Relaxed point defects in NiB (Cmcm)

Each is one defect in a periodic cell, named by the atoms that it adds and removes. Nearby atoms may have rearranged, and its site needn't be the most stable one. Unless it was free, the lattice is the bulk crystal's, which may come from another functional.

One interstitial H atom (B8HNi8), relaxed in PBEsol with the lattice free:
17
Lattice="1.4646 -3.6789 2.9851 1.4647 -3.6789 -2.9851 4.3864 3.6757 0" pbc="T T T"
Ni 1.437 -2.637 -2.271
B 4.37 -0.52 -2.256
Ni 4.316 -4.777 -0.777
B 2.868 -3.208 -0.777
B 5.85 -3.234 -0.777
Ni 2.898 -1.108 -0.777
Ni 5.845 -1.119 -0.777
B 4.402 0.445 -0.777
Ni 4.376 -2.637 0.638
B 2.89 -4.215 0.717
Ni 1.437 -2.637 0.716
B 1.425 -0.536 0.714
B 4.37 -0.52 0.702
Ni 2.912 1.042 0.792
B 2.869 -3.252 2.208
H 3.988 -2.263 2.208
Ni 5.834 -1.135 2.208
